Relaxed point defects in AlN (Fm-3m)

Each is one defect in a periodic cell, named by the atoms that it adds and removes. Nearby atoms may have rearranged, and its site needn't be the most stable one. Unless it was free, the lattice is the bulk crystal's, which may come from another functional.

Be in place of one Al atom (Al79BeN80, charge -1), relaxed in r2SCAN:
160
Lattice="-4.0379 8.0758 8.0758 -8.0758 8.0758 -4.0379 -4.0379 -8.0758 8.0758" pbc="T T T"
N -4.038 4.038 -2.019
Al -8.078 6.082 -2.049
N -6.06 6.058 -2.018
N -8.077 8.077 -2.014
N -4.039 2.02 -0.001
Al -1.994 1.993 -0.002
Al -8.077 4.042 -0.004
N -6.057 4.038 0
Al -4.034 4.034 -0.001
N -8.077 6.056 -0.001
Al -6.061 6.059 -0.004
Al -8.077 8.076 -0.009
Al -6.057 0 2.019
N -4.039 0 2.019
Al -1.994 0 1.992
N -10.095 2.018 2.022
Al -8.08 2.016 2.023
N -6.057 2.02 2.019
Al -4.034 2.017 2.016
N -2.02 2.019 2.017
Al -10.097 4.032 2.022
N -8.076 4.038 2.019
Al -6.057 4.038 2.019
N -4.038 4.037 2.019
N -10.096 6.056 2.016
Al -8.076 6.057 2.018
N -6.057 6.056 2.019
Al -10.093 8.076 2.018
N -8.076 8.076 2.017
Al -6.057 8.076 2.018
N -10.096 10.095 2.016
Al -8.076 10.094 2.019
Al -10.098 12.119 2.023
N -2.019 -4.038 4.038
Al -6.057 -2.019 4.038
N -4.037 -2.02 4.037
Al -2.016 -2.017 4.031
N -10.081 0.001 4.04
Al -8.083 0 4.039
N -6.058 0 4.038
Al -4.035 0 4.033
N -2.021 0 4.038
Al -10.12 1.991 4.04
N -8.074 2.021 4.039
Al -6.057 2.019 4.039
N -4.037 2.019 4.037
Al -2.017 2.017 4.032
N -10.094 4.038 4.039
Al -8.079 4.034 4.039
N -6.057 4.038 4.038
Al -4.037 4.043 4.043
N -2.018 4.038 4.038
Al -10.094 6.056 4.036
N -8.075 6.056 4.038
Al -6.052 6.06 4.042
N -4.037 6.055 4.036
N -10.094 8.075 4.038
Al -8.069 8.075 4.041
N -6.057 8.076 4.035
Al -10.093 10.095 4.036
N -8.074 10.095 4.038
N -10.093 12.112 4.039
Be -12.126 0.031 4.069
Al -10.121 0.001 6.029
Al -12.115 1.995 6.033
Al -6.054 -4.043 6.059
N -4.037 -4.038 6.057
Al -8.083 -2.017 6.054
N -6.059 -2.02 6.059
Al -4.04 -2.02 6.056
N -8.075 0 6.06
Al -6.057 0 6.056
N -4.037 -0.001 6.056
N -10.097 2.019 6.058
Al -8.082 2.017 6.054
N -6.059 2.02 6.058
Al -4.039 2.02 6.056
N -12.114 4.039 6.058
Al -10.097 4.034 6.055
N -8.075 4.038 6.057
Al -6.053 4.043 6.06
N -4.037 4.036 6.056
Al -12.112 6.056 6.058
N -10.092 6.056 6.056
Al -8.068 6.06 6.06
N -6.054 6.059 6.057
Al -4.036 6.088 6.088
N -12.113 8.075 6.057
Al -10.094 8.076 6.058
N -8.075 8.076 6.055
Al -6.025 8.076 6.084
Al -12.112 10.095 6.058
N -10.092 10.095 6.056
Al -8.069 10.092 6.059
N -12.114 12.111 6.059
Al -10.098 12.118 6.054
N -4.039 -6.051 8.077
N -6.057 -4.038 8.076
Al -4.037 -4.045 8.076
N -8.077 -2.02 8.075
Al -6.057 -2.02 8.078
N -4.037 -2.019 8.076
N -10.095 0 8.075
Al -8.081 0 8.073
N -6.057 -0.001 8.076
Al -4.037 0.001 8.076
N -12.115 2.02 8.076
Al -10.098 2.016 8.072
N -8.077 2.019 8.075
Al -6.058 2.019 8.078
N -4.038 2.019 8.076
Al -12.114 4.035 8.072
N -10.094 4.038 8.076
Al -8.071 4.042 8.075
N -6.058 4.035 8.075
Al -4.038 4.044 8.076
N -4.038 6.039 8.076
N -12.114 6.056 8.077
Al -10.094 6.057 8.076
N -8.076 6.056 8.075
Al -6.026 6.084 8.075
N -14.129 8.076 8.074
Al -12.118 8.075 8.082
N -10.094 8.076 8.076
Al -8.068 8.076 8.075
N -6.065 8.076 8.076
N -12.114 10.095 8.077
Al -10.095 10.094 8.075
Al -6.055 -4.042 10.092
Al -8.075 -2.019 10.094
N -6.055 -2.02 10.098
N -8.076 0 10.095
Al -6.058 0 10.095
N -10.095 2.02 10.094
Al -8.075 2.019 10.094
N -6.055 2.02 10.097
N -12.114 4.038 10.095
Al -10.095 4.038 10.095
N -8.075 4.038 10.094
Al -6.054 4.042 10.091
N -14.132 6.058 10.098
Al -12.118 6.06 10.099
N -10.095 6.056 10.095
Al -8.072 6.059 10.091
N -6.058 6.058 10.092
Al -14.163 8.076 10.125
N -12.113 8.076 10.095
Al -6.06 -2.016 12.121
Al -8.075 0 12.121
Al -10.091 2.016 12.117
N -8.075 2.021 12.111
Al -6.059 2.016 12.12
Al -12.119 4.042 12.114
N -10.095 4.037 12.114
Al -8.075 4.033 12.118
Al -14.163 6.086 12.116
N -12.113 6.055 12.115
N -8.075 0.001 14.115
N -10.092 2.018 14.132
Al -8.074 1.989 14.158
